Relaxed structures from a DFT study of these cases:
- MoO2Cl2 adsorbed on a full inhibitor layer of butylphosphonic acid (bound by BuPO3H2 → PC4H10O3* + ½ H2; 5.7 per nm²) on bare Ru(0001)
- the reaction MoO2Cl2 → MoO2Cl* + Cl* at a full inhibitor layer of butylphosphonic acid (bound by BuPO3H2 → PC4H10O3* + ½ H2; 5.7 per nm²) on bare Ru(0001)
- the reaction [C4H10O3P]H* + MoO2Cl2 → [C4H10O3P]MoOCl2(OH)* at a full inhibitor layer of butylphosphonic acid (bound by BuPO3H2 → PC4H10O3* + ½ H2; 5.7 per nm²) on bare Ru(0001)
- the reaction MoO2Cl2 → MoOCl2* + O* at a full inhibitor layer of butylphosphonic acid (bound by BuPO3H2 → PC4H10O3* + ½ H2; 5.7 per nm²) on bare Ru(0001)
- MoO2Cl2 adsorbed on a full inhibitor layer of butylphosphonic acid (bound by BuPO3H2 → PC4H10O3* + ½ H2; 5.7 per nm²), less one molecule per cell, on bare Ru(0001)
- the reaction MoO2Cl2 → MoO2Cl* + Cl* at a full inhibitor layer of butylphosphonic acid (bound by BuPO3H2 → PC4H10O3* + ½ H2; 5.7 per nm²), less one molecule per cell, on bare Ru(0001)

They can include metastable forms and reference structures, such as a clean host or a free molecule. Learned potentials proposed many of the starting structures, and made any amorphous part.

A slab (C36H90O27P9Ru100), relaxed in r2SCAN+rVV10 with the first 50 atoms held:
262
Lattice="13.485 0 0 -6.7425 11.6784 0 0 0 30" pbc="T T F"
Ru 0 1.557 6
Ru 2.697 1.557 6
Ru 5.394 1.557 6
Ru 8.091 1.557 6
Ru 10.788 1.557 6
Ru -1.349 3.893 6
Ru 1.348 3.893 6
Ru 4.045 3.893 6
Ru 6.742 3.893 6
Ru 9.439 3.893 6
Ru -2.697 6.229 6
Ru 0 6.229 6
Ru 2.697 6.229 6
Ru 5.394 6.229 6
Ru 8.091 6.229 6
Ru -4.046 8.564 6
Ru -1.349 8.564 6
Ru 1.348 8.564 6
Ru 4.045 8.564 6
Ru 6.742 8.564 6
Ru -5.394 10.9 6
Ru -2.697 10.9 6
Ru 0 10.9 6
Ru 2.697 10.9 6
Ru 5.394 10.9 6
Ru 1.348 0.779 8.126
Ru 4.045 0.779 8.126
Ru 6.742 0.779 8.126
Ru 9.439 0.779 8.126
Ru 12.136 0.779 8.126
Ru 0 3.114 8.126
Ru 2.697 3.114 8.126
Ru 5.394 3.114 8.126
Ru 8.091 3.114 8.126
Ru 10.788 3.114 8.126
Ru -1.349 5.45 8.126
Ru 1.348 5.45 8.126
Ru 4.045 5.45 8.126
Ru 6.742 5.45 8.126
Ru 9.439 5.45 8.126
Ru -2.697 7.786 8.126
Ru 0 7.786 8.126
Ru 2.697 7.786 8.126
Ru 5.394 7.786 8.126
Ru 8.091 7.786 8.126
Ru -4.046 10.121 8.126
Ru -1.349 10.121 8.126
Ru 1.348 10.121 8.126
Ru 4.045 10.121 8.126
Ru 6.742 10.121 8.126
Ru 5.396 1.553 10.237
Ru 10.785 1.551 10.247
Ru 6.753 3.899 10.25
Ru 1.353 8.561 10.244
Ru 4.042 8.552 10.249
Ru 0.001 10.898 10.249
Ru 2.701 10.895 10.25
Ru -0.003 1.557 10.251
Ru 2.7 1.561 10.251
Ru 8.094 1.561 10.255
Ru -1.348 3.895 10.256
Ru 1.348 3.899 10.264
Ru 4.036 3.907 10.254
Ru 9.435 3.897 10.265
Ru -2.704 6.235 10.27
Ru 0.006 6.229 10.263
Ru 2.689 6.226 10.271
Ru 5.389 6.228 10.273
Ru 8.09 6.231 10.266
Ru -4.048 8.562 10.262
Ru -1.345 8.568 10.264
Ru 6.745 8.565 10.254
Ru -5.399 10.894 10.261
Ru -2.69 10.895 10.262
Ru 5.397 10.891 10.259
Ru 5.391 3.113 12.243
Ru 9.436 0.745 12.28
Ru 1.354 0.776 12.281
Ru 4.06 0.786 12.275
Ru 6.734 0.776 12.277
Ru 12.128 0.771 12.283
Ru -0.01 3.103 12.287
Ru 2.697 3.127 12.284
Ru 8.096 3.094 12.306
Ru 10.8 3.104 12.274
Ru 6.734 5.439 12.295
Ru -1.355 5.463 12.283
Ru 1.335 5.457 12.33
Ru 9.437 5.453 12.315
Ru -2.684 7.804 12.299
Ru 0.027 7.786 12.289
Ru 2.708 7.791 12.274
Ru 5.371 7.788 12.269
Ru 8.085 7.788 12.307
Ru -4.042 10.131 12.292
Ru -1.304 10.139 12.312
Ru 1.376 10.097 12.258
Ru 4.021 10.075 12.306
Ru 6.739 10.109 12.324
Ru 4.032 5.494 12.351
O 12.089 0.677 14.331
O 10.902 3.16 14.341
O 9.272 0.567 14.376
O 1.469 0.739 14.38
O 4.023 0.829 14.381
O 8.097 2.871 14.418
O 5.315 3.125 14.397
O 2.674 3.194 14.404
O 6.643 5.22 14.369
O -0.005 7.779 14.375
O 8.232 7.852 14.361
O 4.103 10.07 14.415
O 6.608 10.169 14.425
O -3.944 10.278 14.426
O 1.087 5.237 14.547
O 9.575 5.356 14.472
O -2.521 8.171 14.549
O 6.756 0.794 14.551
O 0.143 2.973 14.609
O -1.473 5.473 14.567
H -3.172 8.951 14.62
O -0.979 10.143 14.604
H 0.289 1.991 14.694
H 4.608 2.472 14.654
O 4.169 5.45 14.71
H -0.49 5.321 14.754
H -0.229 11.52 14.771
P 2.77 0.078 14.861
P 8.18 1.451 14.929
P 10.763 4.533 14.947
H 5.578 7.075 14.94
P 5.336 10.911 14.858
P 1.452 3.832 15.002
P 5.407 4.615 15.004
P -1.046 8.672 14.994
H 8.532 5.794 15.596
O 5.982 7.663 15.604
H 3.067 9.567 15.573
P 7.55 7.645 15.668
H 3.017 6.512 15.919
O 8.065 6.31 16.325
O 2.455 9.312 16.336
H 7.553 9.81 16.563
C 5.099 11.068 16.632
C 2.741 0.163 16.66
C 8.337 1.544 16.719
H 9.634 3.703 16.694
H 6.847 4.24 16.744
C 10.612 4.194 16.704
C 5.754 4.289 16.744
O 2.552 6.81 16.729
C -0.981 8.288 16.746
H 4.015 11.226 16.696
C 1.643 3.767 16.783
H -1.541 7.347 16.782
H -4.436 8.925 16.848
H 1.723 0.461 16.913
H 12.437 1.458 16.852
H 9.417 1.585 16.899
H 3.669 2.093 16.869
H 11.328 3.391 16.909
H 0.059 8.018 16.933
C 7.957 8.856 16.902
H 7.932 2.522 16.992
H 5.396 3.28 16.97
H 2.654 4.153 16.954
H 1.655 2.708 17.055
H 5.269 10.098 17.103
H -3.887 10.838 17.064
H 4.746 0.756 17.18
H 6.642 0.371 17.334
C 3.722 1.107 17.335
H 0.522 5.536 17.305
P 2.981 8.213 17.338
C 12.517 0.512 17.401
H 5.337 6.308 17.426
H -2.323 9.86 17.422
H 0.099 0.307 17.518
H -3.5 6.083 17.538
H 1.428 11.195 17.463
C 7.694 0.492 17.611
H -0.315 4.018 17.635
C 0.658 4.515 17.671
O 4.397 8.316 17.73
C -2.881 5.23 17.819
C 5.291 5.286 17.798
C -1.509 9.246 17.814
H 4.236 5.116 18.034
H -1.872 5.602 18.011
H -0.721 9.948 18.098
H 6.439 8.291 18.323
C 7.509 8.505 18.319
H 8.023 7.594 18.643
H 0.978 8.781 18.594
H 10.865 1.007 18.673
C 11.893 0.643 18.789
C 3.409 1.213 18.824
H 7.128 5.573 18.845
H -2.936 7.96 18.754
C 1.95 8.335 18.815
H 2.334 1.395 18.948
H 9.052 4.171 18.851
C -1.994 8.447 19.027
H 7.277 10.533 18.979
C 7.786 0.932 19.072
H 7.449 1.974 19.146
C 1.171 4.536 19.11
C 10.039 4.586 19.087
H 2.114 5.096 19.133
C 6.128 5.189 19.07
H 1.769 7.305 19.135
H -0.661 2.537 19.247
H 3.921 3.286 19.163
H -1.287 7.63 19.202
H -4.609 9.88 19.246
H 5.066 11.323 19.235
H 3.593 0.24 19.291
C 7.811 9.632 19.297
H 8.837 0.942 19.382
H 5.265 2.173 19.386
H 1.425 3.514 19.412
H 10.665 3.727 19.36
H 6.26 4.141 19.361
C 4.193 2.299 19.54
C -0.817 1.564 19.715
H 2.644 10.183 19.681
H 5.915 0.085 19.754
H 0.169 1.149 19.945
H -0.026 6.172 19.89
H 5.285 6.992 19.907
C 2.656 9.118 19.93
C 6.974 0.067 20.018
H 9.23 6.356 20.044
H 3.709 8.83 19.951
H 0.557 10.707 19.972
H -0.761 4.584 20.089
C 0.187 5.123 20.11
C 5.504 5.968 20.218
H -2.789 10.106 20.2
C 9.912 5.532 20.272
C -2.172 9.216 20.327
H 4.559 5.51 20.525
H -2.61 5.968 20.545
H 4.008 2.291 20.617
H 12.147 1.729 20.661
C 7.427 9.291 20.729
H -1.214 9.539 20.733
H 6.355 9.095 20.808
H 7.066 0.398 21.055
H 9.518 5.012 21.148
H 0.574 5.072 21.129
H 6.158 6.004 21.092
H 7.949 8.393 21.073
H -2.658 8.589 21.078
H 2.305 6.712 21.249
H 0.945 8.881 21.236
C 2.038 8.871 21.308
H -5.812 10.104 21.416
C 2.499 7.552 21.919
H 2.306 9.692 21.98
H 3.575 7.573 22.109
H 1.99 7.347 22.862

A slab (C36Cl2H90MoO29P9Ru100, net moment 0.9 μB), relaxed in r2SCAN+rVV10 with the first 50 atoms held:
267
Lattice="13.485 0 0 -6.7425 11.6784 0 0 0 32.5" pbc="T T F"
Ru 0 1.557 6
Ru 2.697 1.557 6
Ru 5.394 1.557 6
Ru 8.091 1.557 6
Ru 10.788 1.557 6
Ru -1.349 3.893 6
Ru 1.348 3.893 6
Ru 4.045 3.893 6
Ru 6.742 3.893 6
Ru 9.439 3.893 6
Ru -2.697 6.229 6
Ru 0 6.229 6
Ru 2.697 6.229 6
Ru 5.394 6.229 6
Ru 8.091 6.229 6
Ru -4.046 8.564 6
Ru -1.349 8.564 6
Ru 1.348 8.564 6
Ru 4.045 8.564 6
Ru 6.742 8.564 6
Ru -5.394 10.9 6
Ru -2.697 10.9 6
Ru 0 10.9 6
Ru 2.697 10.9 6
Ru 5.394 10.9 6
Ru 1.348 0.779 8.126
Ru 4.045 0.779 8.126
Ru 6.742 0.779 8.126
Ru 9.439 0.779 8.126
Ru 12.136 0.779 8.126
Ru 0 3.114 8.126
Ru 2.697 3.114 8.126
Ru 5.394 3.114 8.126
Ru 8.091 3.114 8.126
Ru 10.788 3.114 8.126
Ru -1.349 5.45 8.126
Ru 1.348 5.45 8.126
Ru 4.045 5.45 8.126
Ru 6.742 5.45 8.126
Ru 9.439 5.45 8.126
Ru -2.697 7.786 8.126
Ru 0 7.786 8.126
Ru 2.697 7.786 8.126
Ru 5.394 7.786 8.126
Ru 8.091 7.786 8.126
Ru -4.046 10.121 8.126
Ru -1.349 10.121 8.126
Ru 1.348 10.121 8.126
Ru 4.045 10.121 8.126
Ru 6.742 10.121 8.126
Ru 0.001 1.558 10.249
Ru 2.702 1.562 10.247
Ru 4.052 3.887 10.247
Ru -0.001 6.23 10.25
Ru 2.678 6.224 10.232
Ru 5.413 6.218 10.242
Ru 1.332 8.574 10.236
Ru 4.044 8.576 10.23
Ru 6.758 8.562 10.248
Ru 10.783 1.549 10.255
Ru 5.405 1.56 10.255
Ru 8.098 1.556 10.277
Ru -1.352 3.888 10.254
Ru 1.349 3.898 10.256
Ru 6.756 3.896 10.278
Ru 9.434 3.891 10.275
Ru -2.712 6.227 10.263
Ru 8.086 6.223 10.285
Ru -4.053 8.56 10.258
Ru -1.352 8.57 10.256
Ru -5.393 10.9 10.252
Ru -2.692 10.9 10.256
Ru 0.006 10.902 10.271
Ru 2.7 10.893 10.273
Ru 5.4 10.895 10.255
Ru 4.027 5.487 12.24
Ru 2.702 7.788 12.231
Ru 5.372 7.775 12.236
Ru 9.453 0.746 12.32
Ru 1.366 0.786 12.285
Ru 4.06 0.793 12.272
Ru 6.738 0.78 12.303
Ru 12.151 0.774 12.273
Ru 0.003 3.11 12.281
Ru 2.706 3.137 12.274
Ru 5.398 3.122 12.296
Ru 8.101 3.086 12.331
Ru 10.806 3.093 12.285
Ru 9.437 5.437 12.33
Ru -1.36 5.458 12.269
Ru 1.327 5.452 12.309
Ru -2.708 7.791 12.281
Ru -0.009 7.78 12.274
Ru 8.076 7.78 12.323
Ru -4.044 10.138 12.285
Ru -1.343 10.139 12.31
Ru 1.348 10.096 12.324
Ru 4.078 10.106 12.316
Ru 6.765 10.105 12.286
Ru 6.713 5.43 12.35
Cl 3.979 7.096 14.082
O 12.248 0.706 14.328
O 4.037 0.821 14.347
O -0.164 7.769 14.329
O 1.5 0.775 14.408
O 10.939 3.128 14.354
O 2.698 3.235 14.353
O 6.401 5.345 14.444
O 8.108 7.811 14.394
O 1.21 10.006 14.36
O 6.807 10.149 14.371
O -3.978 10.284 14.392
O 8.14 2.833 14.451
O 5.37 3.125 14.493
O 1.13 5.291 14.502
O 9.617 5.298 14.499
O -1.434 5.449 14.497
O -2.664 8.061 14.473
O -1.272 10.12 14.539
O 9.328 0.562 14.576
O 6.781 0.773 14.628
O 0.182 3.043 14.569
H -3.335 8.807 14.57
O 4.386 10.129 14.566
H 0.307 2.066 14.689
H 4.667 2.477 14.742
H -0.446 5.358 14.71
H -0.187 11.498 14.81
P 2.794 0.076 14.86
P -1.217 8.656 14.945
P 5.686 10.996 14.924
P 1.506 3.895 14.99
P 10.834 4.505 14.961
P 8.166 1.464 15.073
P 5.507 4.509 15.366
Mo 2.613 10.178 15.421
H 5.575 7.287 15.534
H 8.672 5.775 15.577
O 4.188 5.032 15.788
P 7.701 7.63 15.816
O 6.167 7.787 16.125
O 8.213 6.253 16.345
Cl 2.339 8.024 16.416
H 11.179 1.203 16.54
C 2.882 0.123 16.66
H 7.437 4.181 16.703
C 10.913 4.213 16.732
C -1.216 8.286 16.702
H -5.437 9.769 16.667
C 5.782 11.219 16.701
H -0.659 1.67 16.781
H -1.66 3.614 16.841
C 1.678 3.822 16.768
H -0.464 7.496 16.789
H -4.008 8.768 16.823
C 8.358 1.646 16.859
H 3.605 2.153 16.894
H 10.103 3.494 16.879
H 2.753 3.981 16.886
C 6.371 4.115 16.889
H -2.183 7.799 16.854
H 1.866 0.284 17.034
H 4.845 0.925 16.975
H 9.385 1.323 17.021
H 8.337 2.721 17.013
C 8.393 8.786 16.97
H -3.563 10.811 17.002
O 2.657 10.82 17.029
H 6.817 11.051 16.998
C 12.071 0.946 17.112
H 1.443 2.8 17.088
H 6.119 3.081 17.133
H 1.024 5.837 17.14
H 5.21 10.445 17.218
C 3.819 1.154 17.279
C 0.953 4.858 17.623
H -0.107 4.614 17.718
H 9.963 5.919 17.661
H 5.999 6.074 17.742
H -1.545 10.223 17.661
C -2.649 5.283 17.818
H -1.769 5.925 17.781
C -0.997 9.289 17.829
H 0.609 11.617 17.764
C 7.502 1 17.948
H 0.066 9.541 17.901
H 6.516 1.461 17.991
C 5.977 5.029 18.051
H 3.558 7.428 18.15
H 4.942 4.831 18.333
C 8.031 8.471 18.422
H 6.952 8.326 18.513
H 2.586 10.095 18.51
C 11.821 1.104 18.608
H 8.513 7.533 18.719
C 3.676 1.128 18.802
H 11.134 1.941 18.76
H 2.652 5.162 18.886
H 11.326 0.207 18.986
C 1.591 4.926 19.008
H 7.912 5.135 18.953
H -2.54 8.407 19.027
H 2.612 1.038 19.05
H 0.111 2.261 19.069
O 3.788 7.404 19.102
H -0.995 7.616 19.14
C -1.465 8.601 19.112
H -5.63 10.481 19.103
H 4.145 0.215 19.187
H 9.191 0.705 19.227
H 3.713 3.25 19.196
H 9.949 3.87 19.168
C 10.747 4.621 19.195
H -3.997 9.855 19.226
H 0.299 0.521 19.323
C 8.223 1.208 19.281
H 5.294 2.497 19.295
C 6.896 4.851 19.251
O 5.121 9.598 19.323
C -0.399 1.355 19.413
H 8.441 2.276 19.39
H -1.813 4.066 19.391
C -5.051 9.593 19.369
O 2.551 9.624 19.387
C 4.237 2.348 19.51
H 6.946 3.793 19.532
H 1.542 3.937 19.477
H 1.06 6.963 19.499
P 3.902 8.863 19.722
C 0.96 5.961 19.922
H -0.1 5.753 20.084
H 9.543 6.138 20.173
H 6.405 6.733 20.202
C -3.013 5.588 20.338
C -1.163 9.319 20.412
H -1.568 10.334 20.424
C 7.473 0.708 20.502
H -0.617 1.479 20.476
C 6.451 5.672 20.454
H -2.214 6.321 20.453
H 0.626 11.304 20.466
H 6.475 1.145 20.58
H 4.13 2.262 20.594
H -0.085 9.383 20.571
H 5.45 5.37 20.775
C -5.308 9.248 20.828
H 1.449 5.967 20.899
H 7.115 9.045 20.982
H -4.741 8.363 21.13
H 10.375 5.052 21.284
H 7.132 5.551 21.3
H -1.597 8.782 21.259
H 8.016 0.956 21.416
C 3.782 8.541 21.476
H -5.02 10.07 21.488
H 4.57 7.817 21.702
H 2.823 8.054 21.682
H 4.87 10.321 21.994
H 3.126 10.503 22.054
C 3.945 9.82 22.298
C 3.975 9.569 23.805
H 5.185 7.755 23.853
H 6.114 9.249 23.942
H 3.055 9.058 24.107
C 5.187 8.767 24.262
H 3.97 10.536 24.317
H 5.214 8.677 25.349

A slab (C36Cl2H90MoO29P9Ru100), relaxed in r2SCAN+rVV10 with the first 50 atoms held:
267
Lattice="13.485 0 0 -6.7425 11.6784 0 0 0 32.5" pbc="T T F"
Ru 0 1.557 6
Ru 2.697 1.557 6
Ru 5.394 1.557 6
Ru 8.091 1.557 6
Ru 10.788 1.557 6
Ru -1.349 3.893 6
Ru 1.348 3.893 6
Ru 4.045 3.893 6
Ru 6.742 3.893 6
Ru 9.439 3.893 6
Ru -2.697 6.229 6
Ru 0 6.229 6
Ru 2.697 6.229 6
Ru 5.394 6.229 6
Ru 8.091 6.229 6
Ru -4.046 8.564 6
Ru -1.349 8.564 6
Ru 1.348 8.564 6
Ru 4.045 8.564 6
Ru 6.742 8.564 6
Ru -5.394 10.9 6
Ru -2.697 10.9 6
Ru 0 10.9 6
Ru 2.697 10.9 6
Ru 5.394 10.9 6
Ru 1.348 0.779 8.126
Ru 4.045 0.779 8.126
Ru 6.742 0.779 8.126
Ru 9.439 0.779 8.126
Ru 12.136 0.779 8.126
Ru 0 3.114 8.126
Ru 2.697 3.114 8.126
Ru 5.394 3.114 8.126
Ru 8.091 3.114 8.126
Ru 10.788 3.114 8.126
Ru -1.349 5.45 8.126
Ru 1.348 5.45 8.126
Ru 4.045 5.45 8.126
Ru 6.742 5.45 8.126
Ru 9.439 5.45 8.126
Ru -2.697 7.786 8.126
Ru 0 7.786 8.126
Ru 2.697 7.786 8.126
Ru 5.394 7.786 8.126
Ru 8.091 7.786 8.126
Ru -4.046 10.121 8.126
Ru -1.349 10.121 8.126
Ru 1.348 10.121 8.126
Ru 4.045 10.121 8.126
Ru 6.742 10.121 8.126
Ru 10.791 1.539 10.249
Ru 2.695 1.555 10.25
Ru 5.391 1.569 10.248
Ru -0.004 6.222 10.25
Ru 1.349 8.563 10.237
Ru 6.756 8.565 10.201
Ru -0.001 10.898 10.246
Ru -0.008 1.555 10.261
Ru 8.098 1.565 10.26
Ru -1.349 3.888 10.265
Ru 1.34 3.89 10.253
Ru 4.045 3.9 10.258
Ru 6.75 3.886 10.26
Ru 9.425 3.898 10.27
Ru -2.7 6.229 10.281
Ru 2.701 6.229 10.25
Ru 5.396 6.248 10.265
Ru 8.094 6.23 10.257
Ru -4.039 8.551 10.259
Ru -1.357 8.56 10.253
Ru 4.067 8.555 10.265
Ru -5.394 10.902 10.254
Ru -2.682 10.905 10.251
Ru 2.698 10.888 10.255
Ru 5.399 10.893 10.273
Ru 9.424 0.74 12.281
Ru 12.13 0.747 12.318
Ru 1.341 0.76 12.29
Ru 4.057 0.789 12.282
Ru 6.718 0.78 12.266
Ru 0.005 3.109 12.313
Ru 2.691 3.111 12.271
Ru 5.375 3.145 12.288
Ru 8.078 3.091 12.337
Ru 10.769 3.088 12.26
Ru -1.353 5.435 12.311
Ru 6.748 5.433 12.293
Ru 1.351 5.454 12.282
Ru 4.049 5.484 12.307
Ru 9.431 5.476 12.343
Ru 8.182 7.732 12.314
Ru -2.723 7.791 12.332
Ru -0.017 7.766 12.264
Ru 2.656 7.775 12.323
Ru -4.013 10.135 12.281
Ru -1.312 10.117 12.288
Ru 1.349 10.114 12.257
Ru 4.03 10.128 12.343
Ru 6.774 10.156 12.314
Ru 5.376 7.763 12.404
O 6.882 8.546 13.467
O 9.163 0.526 14.342
O 10.679 3.076 14.27
O 1.452 5.407 14.329
O -0.171 7.655 14.304
O 2.37 7.965 14.291
O 1.486 0.679 14.38
O 11.927 0.726 14.408
O 4.032 0.769 14.363
O 2.678 3.169 14.383
O 6.748 5.383 14.365
O -0.984 10.083 14.426
O -3.974 10.228 14.398
O 6.649 0.763 14.473
O 7.981 2.826 14.499
O 0.151 3.271 14.454
O 5.132 3.456 14.472
O 9.532 5.397 14.497
O 4.324 10.012 14.515
H 4.128 3.242 14.598
O -1.492 5.161 14.648
Mo 4.108 7.958 14.576
H -0.778 4.413 14.653
O 4.234 5.792 14.673
O -2.58 8.157 14.682
H -0.375 11.5 14.699
H -3.22 8.949 14.758
P 2.812 0.026 14.881
P 8.059 1.385 14.947
P 1.464 3.985 14.884
H -6.185 11.366 14.859
P 10.602 4.422 14.97
P 5.478 4.931 15.038
P -1.072 8.649 14.987
O 6.696 10.602 15.217
P 5.224 11.116 15.188
H 8.848 6.275 15.951
Cl 5.915 7.859 16.121
H 7.826 8.849 16.335
C 2.689 0.047 16.662
C 8.245 1.106 16.709
H 10.733 2.884 16.669
C 10.404 3.927 16.692
C 1.526 4.065 16.668
C -0.697 8.641 16.721
H 1.611 0.021 16.839
H 8.183 0.012 16.808
H 9.313 3.911 16.797
C 5.77 4.62 16.779
H 0.399 8.596 16.757
O -4.824 8.858 16.843
H 9.298 1.349 16.863
H 3.301 2.124 16.888
H 5.67 3.533 16.851
H 6.837 4.844 16.88
H 1.503 6.203 16.868
O 8.559 6.326 16.891
C 4.737 11.267 16.884
H 3.716 11.636 16.908
H 2.577 3.971 16.953
H -0.083 5.48 16.955
Cl 2.918 8.34 17.013
H -3.696 10.77 17.028
H 1.017 3.174 17.052
H -1.079 7.698 17.121
H -0.934 10.763 17.104
H -0.725 1.332 17.172
C 0.956 5.346 17.267
H 4.689 10.248 17.276
C 3.305 1.194 17.459
H -2.332 9.758 17.512
C -1.245 9.803 17.538
C 12.428 0.444 17.729
H 4.353 0.967 17.672
H 6.376 1.62 17.698
H -2.37 5.718 17.719
C 7.452 1.782 17.821
H 7.616 2.861 17.793
P 8.923 7.595 17.769
C -2.453 4.644 17.885
H 3.941 5.104 17.86
C 5.019 5.263 17.94
H 5.16 6.342 17.945
H -1.441 4.258 18.042
H 6.581 11.535 17.954
O -3.185 7.666 18.288
H 1.489 1.629 18.487
H 6.737 7.869 18.718
H 3.974 8.587 18.689
C 2.51 1.343 18.754
H 10.931 1.549 18.766
C 1.061 5.331 18.787
C 11.743 0.863 19.023
H 9.197 4.808 18.971
H 0.962 7.457 19.048
C -0.815 9.722 18.997
H 0.278 9.797 19.046
C 10.202 4.405 19.145
H 2.116 5.267 19.071
C 7.697 7.492 19.081
H 7.671 0.16 19.207
H 2.423 0.355 19.215
C 7.93 1.22 19.161
H 9.022 1.24 19.175
H 5.332 3.579 19.229
H 0.586 4.423 19.184
C 5.553 4.648 19.229
H 6.648 4.707 19.211
H -0.607 6.646 19.177
H 3.167 3.322 19.339
H 10.069 3.328 19.294
H 7.563 6.425 19.268
C 0.454 6.566 19.422
H -1.084 8.737 19.378
H -4.655 9.98 19.433
H 5.424 0.11 19.451
O 4.494 8.844 19.505
H 4.521 11.663 19.466
H -0.37 2.436 19.629
C 3.057 2.326 19.768
H 7.148 10.065 19.921
H -2.563 10.618 19.883
C -1.485 10.787 19.851
C -0.829 1.532 20.039
H 4.033 2.01 20.145
C -5.348 9.714 20.24
H -0.022 0.863 20.347
H -2.603 6.11 20.279
C 7.416 1.942 20.396
H 7.739 2.986 20.407
C -2.683 5.029 20.395
C 8.109 8.198 20.369
H 6.327 1.934 20.456
H 3.935 5.289 20.541
C 5.025 5.302 20.492
H 5.318 6.353 20.538
H 0.564 6.558 20.507
O 2.57 10.142 20.489
H 2.387 2.416 20.626
H -1.682 4.636 20.59
H -4.389 7.843 20.679
H 1.685 9.83 20.713
P 3.631 8.971 20.822
H 12.099 1.823 20.932
H -1.119 10.779 20.881
H 7.407 7.911 21.159
H 7.801 1.464 21.3
H 10.186 4.821 21.273
O 2.962 7.765 21.331
H 5.407 4.802 21.385
H -4.86 11.481 21.424
C -4.931 10.396 21.534
H 5.227 10.62 21.452
C 4.807 9.734 21.939
H -3.955 10.034 21.866
H 5.627 9.02 22.062
H -5.647 10.192 22.334
H 3.382 10.805 23.149
C 4.201 10.092 23.294
H 3.76 9.197 23.742
H 5.685 11.573 23.773
C 5.231 10.693 24.243
H 6.044 9.973 24.391
H 10.581 0.139 25.466
C 4.632 11.077 25.589
H 4.197 10.207 26.084
H 5.384 11.501 26.256
